Relaxed structures from a DFT study of one Sn atom on free-standing monolayer GaS with one S vacancy in the upper face

They can include metastable forms and reference structures, such as a clean host or a free molecule. Learned potentials proposed many of the starting structures, and made any amorphous part.

A slab (Ga32S31Sn), relaxed in r2SCAN+rVV10:
64
Lattice="14.3082 0 0 -7.1541 12.3913 0 0 0 19" pbc="T T F"
S 1.755 3.08 6.745
S 5.336 3.082 6.73
S 8.912 3.082 6.731
S 12.493 3.08 6.745
S -0.03 6.183 6.734
S 3.546 6.181 6.735
S 7.124 6.179 6.731
S 10.703 6.181 6.736
S -1.815 9.276 6.734
S 1.756 9.276 6.734
S 5.336 9.281 6.747
S 8.913 9.281 6.745
S -3.61 12.374 6.745
S -0.03 12.374 6.735
S 3.55 12.374 6.746
S 7.124 12.375 6.697
Ga 1.74 1.006 7.811
Ga 5.336 1.018 7.805
Ga 8.913 1.018 7.806
Ga 12.509 1.006 7.811
Ga -0.031 4.122 7.812
Ga 3.549 4.114 7.805
Ga 7.124 4.115 7.805
Ga 10.7 4.113 7.806
Ga -1.817 7.213 7.811
Ga 1.758 7.213 7.811
Ga 5.337 7.212 7.806
Ga 8.911 7.212 7.806
Ga -3.601 10.306 7.812
Ga -0.03 10.309 7.811
Ga 3.541 10.307 7.813
Ga 7.125 10.332 7.811
Ga 5.338 1.022 10.242
Ga 8.909 1.022 10.243
Ga -0.03 4.123 10.246
Ga 3.553 4.114 10.242
Ga 7.124 4.114 10.246
Ga 10.695 4.115 10.243
Ga 5.339 7.206 10.243
Ga 8.91 7.207 10.243
Ga -3.599 10.306 10.246
Ga 3.542 10.307 10.248
Ga 1.666 0.963 10.261
Ga 12.576 0.971 10.262
Ga -1.818 7.213 10.252
Ga 1.759 7.213 10.252
Ga -0.029 10.31 10.252
Ga 7.128 10.408 10.262
S 1.757 3.079 11.302
S 5.336 3.082 11.322
S 8.912 3.083 11.323
S 12.491 3.081 11.305
S -0.03 6.183 11.327
S 3.547 6.18 11.326
S 7.124 6.179 11.323
S 10.701 6.18 11.326
S -1.816 9.276 11.327
S 1.757 9.277 11.327
S 5.339 9.279 11.303
S 8.913 9.279 11.305
S -3.611 12.376 11.302
S -0.03 12.376 11.326
S 3.55 12.378 11.303
Sn 7.123 12.374 12.303

A slab (Ga32S31Sn), relaxed in r2SCAN+rVV10:
64
Lattice="14.3082 0 0 -7.1541 12.3913 0 0 0 19" pbc="T T F"
Sn -0.921 1.621 6.184
S 0.045 0.035 8.094
S 3.611 0.023 8.148
S 1.82 3.157 8.149
S -5.348 9.284 8.12
S 5.325 9.278 8.13
S 7.189 0.016 8.228
S 5.392 3.108 8.197
S 8.969 3.077 8.203
S -3.56 6.177 8.203
S 0.004 6.206 8.189
S 3.58 6.207 8.19
S 7.168 6.188 8.18
S -1.788 9.305 8.177
S 1.783 9.308 8.191
S 10.782 -0.001 8.264
S -1.718 3.038 8.329
Ga 1.851 1.095 9.249
Ga 5.375 7.233 9.246
Ga 8.947 7.243 9.247
Ga -3.586 10.348 9.231
Ga 7.136 10.25 9.209
Ga 5.378 1.04 9.275
Ga 8.977 1.024 9.33
Ga 3.609 4.149 9.272
Ga 7.178 4.129 9.273
Ga 10.695 4.137 9.31
Ga 0.103 4.184 9.33
Ga -1.778 7.248 9.27
Ga 1.792 7.249 9.268
Ga -0.005 10.329 9.278
Ga 3.573 10.298 9.304
Ga 12.578 0.911 9.46
Ga 5.318 1.048 11.715
Ga 1.522 1.115 11.706
Ga 3.599 4.146 11.709
Ga 7.201 4.121 11.713
Ga 5.377 7.24 11.684
Ga -1.803 7.271 11.706
Ga 1.778 7.256 11.711
Ga 8.914 7.289 11.687
Ga -0.03 10.344 11.716
Ga 3.57 10.329 11.749
Ga -3.655 10.391 11.666
Ga 6.968 10.557 11.68
Ga 13.126 0.689 11.829
Ga 9.05 1.014 11.768
Ga 10.819 4.065 11.756
Ga 0.023 4.162 11.772
S 3.423 0.064 12.709
S -1.688 2.989 12.749
S -3.586 6.208 12.737
S 8.818 9.418 12.682
S 7.153 0.02 12.769
S 5.391 3.114 12.778
S 8.991 3.095 12.806
S 1.825 3.157 12.816
S -0.018 6.249 12.794
S 3.581 6.221 12.76
S 7.165 6.202 12.757
S -1.863 9.348 12.756
S 1.753 9.311 12.794
S 5.353 9.271 12.783
S 3.741 12.383 12.771

A slab (Ga32S31Sn), relaxed in r2SCAN+rVV10:
64
Lattice="14.3082 0 0 -7.1541 12.3913 0 0 0 19" pbc="T T F"
Sn 7.177 10.29 6.29
S 1.804 3.188 7.782
S -3.471 12.373 7.754
S 7.202 0 7.932
S 5.399 3.106 7.9
S -0.019 6.195 7.929
S 7.16 6.178 7.94
S 3.594 6.253 7.916
S -1.81 9.283 7.926
S 12.56 3.003 8.032
S 8.978 3.064 7.963
S 10.727 6.141 7.986
S 1.791 9.313 7.951
S 8.903 9.276 8.024
S -7.043 12.275 7.96
S 10.772 0 8.071
S 5.402 9.34 8.052
Ga 2.023 1.15 8.924
Ga 3.583 4.151 8.937
Ga 5.393 1.027 8.963
Ga 0.042 4.12 9.029
Ga 7.185 4.09 9.017
Ga -1.792 7.22 9.029
Ga 1.764 7.235 9.008
Ga -0.02 10.333 9.015
Ga -3.528 10.415 8.995
Ga 8.937 1.029 9.11
Ga 10.768 4.058 9.08
Ga 8.94 7.13 9.077
Ga 5.386 7.182 9.051
Ga 12.58 0.96 9.216
Ga 3.495 10.356 9.159
Ga 7.166 10.335 9.458
Ga 5.265 1.028 11.411
Ga 1.566 1.212 11.35
Ga 3.587 4.163 11.375
Ga 1.729 7.233 11.445
Ga -3.727 10.398 11.446
Ga 13.446 0.742 11.527
Ga 10.801 3.998 11.52
Ga 0.006 4.128 11.482
Ga 7.192 4.106 11.456
Ga -1.841 7.237 11.46
Ga 5.352 7.263 11.496
Ga 8.895 7.28 11.526
Ga -0.094 10.338 11.455
Ga 8.962 0.967 11.552
Ga 3.491 10.345 11.624
Ga 6.823 10.67 11.923
S 3.382 0.087 12.428
S 7.038 0.001 12.514
S -1.673 2.92 12.492
S 5.355 3.105 12.454
S 1.861 3.204 12.517
S -0.053 6.212 12.524
S 3.549 6.205 12.469
S 7.129 6.18 12.534
S 10.706 6.162 12.51
S -1.925 9.331 12.478
S 1.65 9.266 12.544
S 8.816 9.387 12.541
S 8.946 3.072 12.568
S 3.562 12.372 12.58
S 5.2 9.198 12.71

A slab (Ga32S31Sn), relaxed in r2SCAN+rVV10:
64
Lattice="14.3082 0 0 -7.1541 12.3913 0 0 0 19" pbc="T T F"
Sn 0.001 0.009 5.828
S -0.002 0.002 8.448
S -1.791 3.109 8.547
S 1.787 3.109 8.547
S -5.357 9.285 8.545
S 5.353 9.285 8.545
S -3.57 12.388 8.548
S 3.566 12.388 8.548
S 7.152 0.005 8.593
S 5.365 3.099 8.583
S 8.938 3.099 8.583
S -0.002 6.201 8.56
S 3.578 6.193 8.593
S 7.152 6.193 8.583
S 10.726 6.193 8.593
S -1.787 9.292 8.56
S 1.783 9.292 8.559
Ga 1.783 1.033 9.591
Ga 12.52 1.033 9.59
Ga -0.002 4.137 9.633
Ga -1.784 7.233 9.644
Ga 1.78 7.233 9.645
Ga -3.575 10.324 9.632
Ga -0.002 10.32 9.645
Ga 3.57 10.324 9.632
Ga 7.152 10.33 9.579
Ga 5.353 1.033 9.653
Ga 8.95 1.033 9.653
Ga 3.569 4.121 9.652
Ga 7.152 4.13 9.661
Ga 10.735 4.122 9.652
Ga 5.368 7.236 9.652
Ga 8.935 7.236 9.652
Ga 7.153 10.582 12.047
Ga 1.544 0.902 12.052
Ga 12.759 0.905 12.052
Ga 5.319 1.034 12.091
Ga 8.985 1.034 12.091
Ga -0.002 4.125 12.073
Ga 3.553 4.093 12.091
Ga 7.152 4.129 12.101
Ga 10.75 4.093 12.091
Ga -1.786 7.233 12.083
Ga 1.782 7.233 12.083
Ga 5.385 7.263 12.09
Ga 8.919 7.263 12.09
Ga -3.588 10.332 12.071
Ga -0.002 10.323 12.084
Ga 3.584 10.332 12.071
S 3.466 0.006 13.117
S 7.152 0.005 13.139
S 10.838 0.007 13.117
S 1.738 3.01 13.122
S 12.566 3.011 13.123
S 3.577 6.194 13.138
S 10.727 6.194 13.138
S 5.418 9.378 13.12
S 8.887 9.377 13.121
S 5.354 3.093 13.172
S 8.95 3.093 13.172
S -0.002 6.188 13.157
S 7.152 6.205 13.172
S -1.801 9.302 13.157
S 1.797 9.302 13.157

A slab (Ga32S31Sn), relaxed in r2SCAN+rVV10:
64
Lattice="14.3082 0 0 -7.1541 12.3913 0 0 0 19" pbc="T T F"
Sn 6.194 10.791 6.154
S 1.774 3.136 8.149
S 7.142 12.317 8.138
S 7.162 0.016 8.249
S 5.372 3.105 8.206
S 8.953 3.093 8.243
S -0.019 6.208 8.214
S 3.562 6.215 8.202
S 7.166 6.19 8.213
S -1.806 9.3 8.211
S 1.767 9.315 8.219
S 8.94 9.277 8.2
S -3.549 12.384 8.151
S 10.728 0.015 8.271
S 12.526 3.064 8.265
S 10.726 6.178 8.256
S 5.339 9.34 8.257
Ga 1.849 1.067 9.229
Ga 5.353 1.038 9.288
Ga 0.002 4.143 9.308
Ga 3.566 4.129 9.258
Ga 7.162 4.119 9.301
Ga 10.742 4.11 9.341
Ga -1.798 7.242 9.307
Ga 1.761 7.246 9.291
Ga 5.372 7.173 9.281
Ga 8.948 7.233 9.318
Ga -3.588 10.337 9.282
Ga -0.032 10.334 9.305
Ga 8.938 1.047 9.355
Ga 12.547 1 9.376
Ga 7.213 10.293 9.41
Ga 3.497 10.365 9.362
Ga 5.28 1.047 11.729
Ga 1.46 1.091 11.697
Ga 3.56 4.135 11.695
Ga 7.167 4.122 11.741
Ga -1.83 7.267 11.744
Ga 1.745 7.255 11.73
Ga 5.352 7.258 11.729
Ga -0.061 10.347 11.744
Ga -3.679 10.384 11.721
Ga 13.047 0.747 11.778
Ga 9.003 1.027 11.794
Ga 10.778 4.072 11.779
Ga -0.021 4.157 11.751
Ga 8.898 7.29 11.758
Ga 3.534 10.346 11.804
Ga 6.959 10.583 11.842
S 3.38 0.074 12.721
S 7.11 0.023 12.794
S 10.856 0.015 12.792
S -1.717 2.987 12.775
S 1.785 3.144 12.788
S 5.345 3.115 12.785
S 8.948 3.102 12.844
S -0.038 6.234 12.81
S 3.553 6.209 12.756
S 7.126 6.204 12.794
S 10.704 6.205 12.798
S -1.879 9.346 12.797
S 1.721 9.308 12.823
S 5.299 9.27 12.846
S 8.818 9.407 12.785

A slab (Ga32S31Sn), relaxed in r2SCAN+rVV10:
64
Lattice="14.3082 0 0 -7.1541 12.3913 0 0 0 19" pbc="T T F"
S -5.298 9.184 6.371
S 5.268 9.196 6.422
S 7.202 12.263 6.413
S 3.519 6.133 6.54
S -3.562 12.38 6.545
S 7.173 -0.001 6.623
S 1.726 3.093 6.585
S 5.347 3.07 6.594
S 8.96 3.067 6.628
S 7.141 6.138 6.552
S 10.74 6.121 6.613
S -0.034 6.167 6.61
S -1.794 9.278 6.563
S 1.76 9.278 6.565
S 3.593 12.356 6.584
S 12.517 3.039 6.657
Ga 7.162 10.111 7.438
Ga 1.746 0.975 7.535
Ga 12.616 0.909 7.579
Ga 3.538 4.092 7.638
Ga 1.77 7.215 7.637
Ga 5.323 7.176 7.576
Ga 8.933 7.21 7.596
Ga -3.627 10.284 7.573
Ga 3.582 10.274 7.631
Ga 5.357 1.008 7.668
Ga 8.984 1.004 7.694
Ga -0.037 4.12 7.723
Ga 7.148 4.095 7.661
Ga 10.738 4.084 7.738
Ga -1.813 7.225 7.667
Ga -0.016 10.304 7.657
Ga 6.945 10.228 9.847
Sn 13.292 0.333 10.043
Ga 1.649 1.169 9.999
Ga 5.31 7.149 10.016
Ga 8.869 7.305 10.037
Ga -3.707 10.363 10.016
Ga 5.323 1.031 10.106
Ga 9.059 1.024 10.132
Ga 3.569 4.134 10.08
Ga 7.156 4.098 10.098
Ga -1.849 7.296 10.102
Ga 1.771 7.271 10.072
Ga -0.041 10.342 10.09
Ga 3.574 10.303 10.083
Ga -0.09 4.236 10.169
Ga 10.714 4.164 10.185
S 3.403 0.045 11.092
S 7.123 6.184 11.109
S 5.313 9.163 11.106
S -1.894 9.38 11.132
S 8.778 9.399 11.069
S 3.776 12.371 11.148
S 7.169 0.015 11.153
S 1.736 3.144 11.199
S 5.336 3.094 11.173
S 8.936 3.08 11.216
S 3.527 6.172 11.152
S -0.018 6.327 11.176
S 10.639 6.297 11.151
S 1.76 9.326 11.159
S -1.804 3.418 11.432
Ga -0.378 1.728 12.629

A slab (Ga32S31Sn), relaxed in r2SCAN+rVV10:
64
Lattice="14.3082 0 0 -7.1541 12.3913 0 0 0 19" pbc="T T F"
S -5.23 9.189 6.588
S -3.598 6.251 6.739
S 1.745 9.24 6.69
S 7.175 12.268 6.713
S -3.554 12.356 6.748
S 7.164 0 6.813
S 1.754 3.066 6.755
S 5.336 3.074 6.801
S 8.91 3.095 6.793
S 0.009 6.238 6.763
S 3.558 6.153 6.829
S 7.15 6.169 6.816
S 5.37 9.232 6.781
S -1.747 9.285 6.799
S 3.569 12.355 6.906
S -1.858 3.252 7.004
Ga 7.34 10.166 7.726
Ga 1.752 0.947 7.81
Ga 0.092 4.235 7.827
Ga 8.94 7.261 7.841
Ga 3.498 10.207 7.83
Ga -3.575 10.29 7.816
Ga 5.346 0.998 7.861
Ga 8.947 1.028 7.902
Ga 3.535 4.074 7.874
Ga 7.117 4.105 7.88
Ga 10.573 4.28 7.871
Ga -1.8 7.226 7.855
Ga 5.356 7.204 7.875
Ga 1.79 7.253 7.864
Ga 0.042 10.315 7.861
Sn 5.48 12.201 8.682
Ga 12.734 2.291 9.071
Ga 1.522 0.695 10.249
Ga 7.305 10.536 10.189
Ga 5.302 1.001 10.296
Ga 8.914 1.069 10.337
Ga 3.506 4.038 10.319
Ga 7.087 4.126 10.325
Ga 0.125 4.218 10.325
Ga 10.524 4.298 10.316
Ga -1.799 7.225 10.299
Ga 1.802 7.27 10.312
Ga 5.373 7.257 10.308
Ga 8.901 7.321 10.298
Ga -3.582 10.286 10.273
Ga 0.052 10.321 10.308
Ga 3.582 10.273 10.284
S 12.451 3.208 11.157
S 1.688 2.898 11.342
S -1.764 9.291 11.341
S 5.481 9.391 11.287
S -3.66 12.347 11.326
S 3.586 12.384 11.265
S 5.311 3.064 11.397
S 8.883 3.129 11.443
S 0.014 6.225 11.4
S 3.558 6.163 11.352
S 7.146 6.208 11.371
S -3.621 6.295 11.424
S -5.353 9.332 11.418
S 1.8 9.281 11.443
S -0.037 12.387 11.38
Ga 12.939 0.59 12.412

A slab (Ga32S31Sn), relaxed in r2SCAN+rVV10:
64
Lattice="14.3082 0 0 -7.1541 12.3913 0 0 0 19" pbc="T T F"
S -5.293 9.213 6.978
S -3.472 12.367 6.978
S 5.353 3.113 7.137
S 1.751 3.171 7.077
S 3.543 6.215 7.111
S 7.134 6.198 7.138
S 5.283 9.288 7.076
S 7.22 0.013 7.174
S 8.958 3.089 7.221
S 10.752 6.131 7.175
S -0.019 6.18 7.21
S -1.768 9.28 7.156
S 1.792 9.317 7.211
S -7.012 12.309 7.194
S 10.794 0.025 7.343
S 12.528 3.03 7.343
Ga 1.998 1.093 8.121
Ga 7.205 10.113 8.121
Ga -3.597 10.337 8.133
Ga 5.374 1.026 8.176
Ga 7.132 4.143 8.224
Ga 3.543 4.157 8.187
Ga 1.783 7.23 8.243
Ga 5.325 7.243 8.187
Ga 8.952 7.223 8.176
Ga 8.941 1.049 8.331
Ga 0.02 4.133 8.313
Ga 10.716 4.123 8.332
Ga -1.807 7.228 8.253
Ga -0.01 10.341 8.252
Ga 3.584 10.307 8.313
Sn 12.737 0.906 8.714
Ga 1.871 1.21 10.531
Ga 7.042 10.164 10.531
Ga 5.291 1.045 10.615
Ga 3.534 4.193 10.631
Ga 5.289 7.234 10.631
Ga 8.894 7.286 10.615
Ga -3.67 10.379 10.589
Ga 7.094 4.165 10.656
Ga 1.752 7.248 10.68
Ga -1.848 7.263 10.684
Ga -0.061 10.36 10.683
Ga 8.821 1.083 10.764
Ga -0.022 4.147 10.773
Ga 10.626 4.209 10.765
Ga 3.552 10.335 10.773
Ga 14.236 0.041 11.135
S 3.523 0.034 11.689
S 5.305 3.118 11.689
S 3.535 6.22 11.75
S 7.105 6.237 11.688
S -1.882 9.346 11.7
S 8.886 9.322 11.69
S 7.027 0.028 11.764
S 1.816 3.176 11.779
S 8.846 3.153 11.815
S -0.046 6.253 11.764
S 10.643 6.291 11.764
S 5.312 9.23 11.779
S 1.715 9.303 11.763
Ga 12.348 1.13 11.869
S -1.91 3.395 12.022
S 3.257 12.346 12.022

A slab (Ga32S31Sn), relaxed in r2SCAN+rVV10:
64
Lattice="14.3082 0 0 -7.1541 12.3913 0 0 0 19" pbc="T T F"
S 3.625 0.009 7.018
S 3.569 6.2 7.026
S 8.962 9.245 7.013
S 5.42 3.09 7.104
S 1.787 3.166 7.058
S -0.036 6.217 7.094
S 7.188 6.153 7.104
S -1.82 9.311 7.131
S 1.751 9.312 7.093
S 5.305 9.26 7.051
S 7.205 0.015 7.188
S 9.029 3.049 7.224
S 10.745 6.142 7.191
S -7.072 12.343 7.2
S -1.73 3.043 7.336
S 3.652 12.367 7.338
Ga 3.609 4.15 8.117
Ga 1.784 7.229 8.121
Ga 5.364 7.192 8.116
Ga 7.163 10.174 8.144
Ga -3.637 10.36 8.147
Ga 5.357 1.029 8.19
Ga 1.921 1.1 8.154
Ga 7.201 4.104 8.214
Ga 0.072 4.202 8.247
Ga 8.943 7.237 8.189
Ga -1.798 7.253 8.216
Ga 3.551 10.225 8.243
Ga -0.026 10.322 8.215
Ga 8.968 1.006 8.329
Ga 10.771 4.119 8.332
Sn 12.693 0.932 8.747
Ga 3.669 4.21 10.549
Ga 5.344 7.112 10.549
Ga 6.842 10.265 10.545
Ga 5.246 1.047 10.631
Ga 1.679 1.332 10.557
Ga 1.764 7.241 10.558
Ga -1.853 7.32 10.65
Ga 8.872 7.326 10.631
Ga -0.112 10.336 10.649
Ga -3.774 10.44 10.591
Ga 7.231 4.087 10.654
Ga 0.115 4.399 10.684
Ga 3.399 10.089 10.679
Ga 8.925 0.98 10.763
Ga 10.771 4.168 10.768
Ga 5.439 12.083 11.441
Ga -0.595 1.633 11.463
S 7.027 0.009 11.725
S 3.371 0.107 11.673
S 5.39 3.118 11.677
S 1.935 3.348 11.725
S 3.551 6.213 11.654
S 7.149 6.166 11.676
S 10.66 6.3 11.724
S -0.008 6.407 11.739
S 5.223 9.046 11.726
S 1.6 9.193 11.738
S -1.971 9.399 11.673
S 8.745 9.42 11.671
S 9.005 3.061 11.811
S -1.623 3.581 11.987
S 3.24 12.007 11.975

A slab (Ga32S31Sn), relaxed in r2SCAN+rVV10:
64
Lattice="14.3082 0 0 -7.1541 12.3913 0 0 0 19" pbc="T T F"
S -1.847 3.273 6.842
S 3.341 12.315 6.837
S 1.706 3.245 6.897
S 10.655 6.249 7.002
S -0.06 6.322 7.007
S 7.054 12.328 7.014
S 5.257 3.038 7.144
S 8.849 3.092 7.054
S 7.069 6.169 7.061
S 3.54 6.254 7.07
S 1.723 9.336 7.077
S -1.901 9.379 7.131
S 3.404 0.018 7.226
S 6.975 0.03 7.189
S 5.377 9.333 7.155
S 8.871 9.315 7.229
Ga 1.574 1.209 8.034
Ga -0.066 4.245 8.043
Ga 10.66 4.182 8.045
Ga 8.854 1.011 8.113
Sn 12.297 1.123 8.106
Ga 3.477 4.172 8.107
Ga 8.861 7.182 8.145
Ga -1.871 7.278 8.109
Ga 1.739 7.278 8.136
Ga 3.528 10.349 8.118
Ga 7.056 4.109 8.154
Ga 5.331 7.249 8.174
Ga -0.07 10.333 8.195
Ga 5.18 1.017 8.32
Ga -3.671 10.346 8.324
Ga 7.118 10.359 8.379
Ga 0.996 1.53 10.344
Ga 10.678 4.116 10.49
Ga 3.478 4.174 10.544
Ga -0.105 4.336 10.508
Ga -1.824 7.227 10.541
Ga 9.01 1.016 10.56
Ga 7.039 4.051 10.591
Ga 8.921 7.029 10.558
Ga 5.374 7.228 10.609
Ga 1.795 7.307 10.573
Ga 0.016 10.326 10.623
Ga 3.674 10.4 10.57
Ga 5.194 0.942 10.78
Ga 12.836 1.23 10.754
Ga -3.536 10.157 10.77
Ga 7.299 10.278 10.919
S 10.929 0.092 11.608
S 8.906 3.078 11.595
S 1.628 3.342 11.62
S 10.74 6.113 11.616
S 3.555 6.229 11.641
S -0.022 6.329 11.639
S 1.868 9.375 11.645
S 7.19 0.013 11.657
S 5.213 3.079 11.689
S -1.857 3.299 11.677
S 7.103 6.095 11.676
S 9.027 8.943 11.745
S -1.7 9.195 11.722
S 5.365 9.279 11.722
Ga -5.676 12.148 11.69
S -3.401 12.024 12.163

A slab (Ga32S31Sn), relaxed in r2SCAN+rVV10:
64
Lattice="14.3082 0 0 -7.1541 12.3913 0 0 0 19" pbc="T T F"
S 14.27 0.021 6.505
S 7.113 0.014 6.618
S 10.654 0.024 6.62
S 1.734 3.1 6.65
S 5.299 3.128 6.635
S 8.87 3.139 6.631
S 12.461 3.152 6.62
S -0.014 6.198 6.638
S 7.094 6.237 6.634
S 10.699 6.222 6.618
S -5.357 9.305 6.565
S -1.773 9.284 6.606
S 1.779 9.304 6.637
S 5.336 9.339 6.649
S -3.584 12.377 6.567
S 3.555 6.208 6.691
Ga 1.765 0.989 7.644
Ga 7.181 10.366 7.644
Ga 5.315 1.047 7.674
Ga 8.869 1.07 7.701
Ga 3.509 4.128 7.74
Ga -0.048 4.15 7.726
Ga 7.079 4.173 7.708
Ga 10.662 4.174 7.7
Ga -1.806 7.233 7.703
Ga 1.757 7.247 7.729
Ga 5.333 7.288 7.74
Ga 8.905 7.262 7.673
Ga -3.566 10.319 7.665
Ga -0.013 10.338 7.703
Ga 3.536 10.357 7.725
Sn 12.507 1.04 8.013
Ga 1.615 0.658 10.073
Ga 5.305 1.043 10.107
Ga 8.846 1.098 10.138
Ga 7.048 4.191 10.149
Ga 10.627 4.18 10.138
Ga -1.791 7.206 10.144
Ga 8.904 7.272 10.104
Ga -3.512 10.288 10.111
Ga 0.018 10.339 10.144
Ga 7.396 10.659 10.072
Ga -0.079 4.08 10.168
Ga 3.467 4.067 10.185
Ga 1.769 7.241 10.16
Ga 5.366 7.354 10.184
Ga 3.582 10.422 10.167
Ga 12.65 0.962 11.018
S 7.079 0.022 11.197
S 1.629 2.844 11.154
S 5.289 3.094 11.226
S 8.835 3.159 11.212
S 0 6.168 11.218
S 3.556 6.208 11.216
S 10.675 6.248 11.197
S 7.119 6.263 11.225
S -5.329 9.314 11.163
S -1.746 9.269 11.212
S 1.814 9.309 11.218
S 5.507 9.56 11.152
S -3.583 12.348 11.164
S 10.51 0.031 11.303
S 12.384 3.277 11.306
Ga -6.991 12.272 12.495

A slab (Ga32S31Sn), relaxed in r2SCAN+rVV10:
64
Lattice="14.3082 0 0 -7.1541 12.3913 0 0 0 19" pbc="T T F"
S 5.185 9.174 6.932
S 3.278 12.293 6.852
S 6.992 12.257 7.039
S -1.796 3.233 7.082
S 10.7 6.211 7.146
S -5.322 9.273 7.062
S 6.965 0.012 7.213
S 8.891 3.112 7.168
S 3.473 6.096 7.214
S 7.106 6.191 7.156
S 1.658 9.246 7.164
S -1.881 9.318 7.244
S 5.27 3.083 7.27
S -0.05 6.158 7.265
S 3.39 0.048 7.402
S 1.7 2.985 7.404
Ga 7.03 10.081 8.044
Ga 3.496 10.296 8.087
Ga 8.828 1.004 8.161
Sn 12.246 1.008 8.186
Ga 10.696 4.17 8.22
Ga 5.274 7.213 8.179
Ga 8.91 7.254 8.203
Ga 7.097 4.142 8.25
Ga -1.848 7.236 8.279
Ga 1.737 7.209 8.286
Ga -3.677 10.34 8.349
Ga -0.082 10.331 8.276
Ga 5.237 1.047 8.387
Ga -0.039 4.117 8.389
Ga 3.495 4.086 8.387
Ga 1.468 0.886 8.487
Ga 7.201 10.211 10.453
Ga 0.357 0.15 10.603
Ga 8.982 1.053 10.609
Ga 5.359 7.314 10.618
Ga 8.949 7.266 10.644
Ga 3.618 10.386 10.558
Ga 7.146 4.179 10.68
Ga 10.722 4.193 10.667
Ga -1.807 7.263 10.712
Ga 1.794 7.271 10.713
Ga -0.005 10.362 10.703
Ga 5.419 1.089 10.816
Ga 3.613 4.216 10.823
Ga -3.615 10.376 10.81
Ga 12.566 1.155 10.886
Ga 0.003 4.149 10.854
S 10.745 0.026 11.719
S 8.947 3.115 11.695
S 7.141 6.258 11.701
S 1.839 9.37 11.7
S 5.386 9.38 11.655
S 7.254 0.04 11.765
S 10.704 6.231 11.761
S -0.008 6.276 11.807
S 3.622 6.32 11.789
S -1.778 9.315 11.795
S 8.896 9.277 11.769
Ga 1.938 1.155 11.904
S 5.413 3.167 11.858
S 12.444 3.219 11.889
S 1.867 3.429 12.148
S -3.279 12.347 12.124

A slab (Ga32S31Sn), relaxed in r2SCAN+rVV10:
64
Lattice="14.3082 0 0 -7.1541 12.3913 0 0 0 19" pbc="T T F"
Sn 12.303 0.991 6.35
S 0.311 0.112 6.948
S 1.861 3.349 7.144
S -1.82 3.406 7.23
S -3.426 12.375 7.354
S 7.252 0.035 7.53
S 5.374 3.149 7.492
S 8.882 3.104 7.504
S -3.653 6.327 7.504
S 0.028 6.368 7.452
S 7.118 6.304 7.609
S 3.629 6.376 7.577
S -1.766 9.373 7.583
S 8.888 9.376 7.572
S 1.892 9.48 7.696
S 5.36 9.482 7.656
Ga 1.958 1.272 8.225
Ga 0.057 4.203 8.339
Ga 5.395 1.049 8.539
Ga 3.552 4.224 8.479
Ga 10.683 4.207 8.47
Ga 7.187 10.72 8.492
S 10.992 0.3 8.575
Ga 7.12 4.196 8.599
Ga -1.803 7.278 8.566
Ga 1.787 7.336 8.624
Ga -3.611 10.394 8.596
Ga 8.912 7.337 8.669
Ga 5.386 7.389 8.719
Ga 0.009 10.408 8.688
Ga 8.808 1.165 8.796
Ga 3.666 10.325 8.967
Ga 1.803 1.035 10.647
Ga 7.083 11.983 10.563
Ga 12.207 0.752 10.743
Ga -0.046 4.029 10.771
Ga 3.463 4.075 10.913
Ga 10.641 4.094 10.903
Ga 5.309 0.998 10.986
Ga 7.093 4.117 11.036
Ga -1.84 7.188 10.994
Ga 1.698 7.187 11.054
Ga 8.908 7.181 11.107
Ga -3.686 10.323 11.052
Ga -0.068 10.331 11.126
Ga 8.751 1.032 11.222
Ga 5.3 7.215 11.174
Ga 3.519 10.207 11.401
S 12.438 2.887 11.684
S 1.675 2.993 11.907
S 3.464 0.047 11.981
S 5.265 3.081 12.019
S -0.09 6.039 11.996
Ga 7.029 10.186 12.008
S 8.891 3.147 12.147
S 3.477 6.094 12.074
S 10.723 6.093 12.069
S -1.873 9.251 12.09
S 7.108 6.149 12.162
S 3.423 12.379 12.235
S 1.627 9.192 12.258
S -0.165 12.371 12.251
S -5.267 9.129 12.368
S 5.142 9.036 12.65

A slab (Ga32S31Sn), relaxed in r2SCAN+rVV10:
64
Lattice="14.3082 0 0 -7.1541 12.3913 0 0 0 19" pbc="T T F"
S 1.06 0.549 6.376
Sn 6.109 11.831 6.352
S 12.571 2.883 8.038
S 5.417 3.13 8.01
S 8.946 3.078 8.036
S 1.877 3.262 7.981
S -0.044 6.172 7.968
S 3.59 6.234 8.034
S 7.137 6.219 8.032
S 1.709 9.248 8.007
S -1.826 9.265 7.971
S 8.79 9.448 8.036
S -3.373 12.385 7.992
S 0.036 12.386 8.036
S 10.699 6.177 8.052
S 5.288 9.267 8.06
S 3.489 12.349 8.082
Ga 1.745 0.998 8.522
Ga 12.685 0.665 9.01
Ga -0.006 4.102 9.03
Ga -3.597 10.332 9.034
Ga 6.932 10.623 9.044
Ga 5.448 1.08 9.115
Ga 10.777 4.044 9.075
Ga 3.65 4.176 9.106
Ga 7.179 4.153 9.114
Ga -1.801 7.219 9.072
Ga 1.738 7.184 9.083
Ga 5.36 7.216 9.149
Ga 8.893 7.315 9.074
Ga -0.062 10.308 9.085
Ga 3.461 10.264 9.116
Ga 8.911 1.044 9.163
Ga 1.46 0.828 11.154
Ga 12.694 0.875 11.476
Ga 5.349 1.062 11.529
Ga -0.028 4.111 11.451
Ga 3.588 4.101 11.522
Ga 10.744 4.07 11.514
Ga -1.797 7.221 11.511
Ga 1.749 7.198 11.528
Ga 8.894 7.283 11.513
Ga -3.601 10.31 11.456
Ga -0.045 10.31 11.532
Ga 3.529 10.301 11.549
Ga 7.12 10.631 11.509
Ga 8.944 1.028 11.591
Ga 7.15 4.138 11.561
Ga 5.364 7.26 11.581
S 3.399 0.042 12.345
S 1.731 2.911 12.338
S 12.563 2.971 12.528
S 10.704 6.183 12.542
S 8.858 9.403 12.528
S 5.359 3.101 12.648
S 8.947 3.1 12.637
S -0.03 6.145 12.595
S 3.547 6.185 12.61
S 7.151 6.215 12.631
S -1.842 9.288 12.597
S 1.74 9.265 12.614
S 5.393 9.389 12.581
S -0.033 12.371 12.626
S 3.649 12.374 12.585
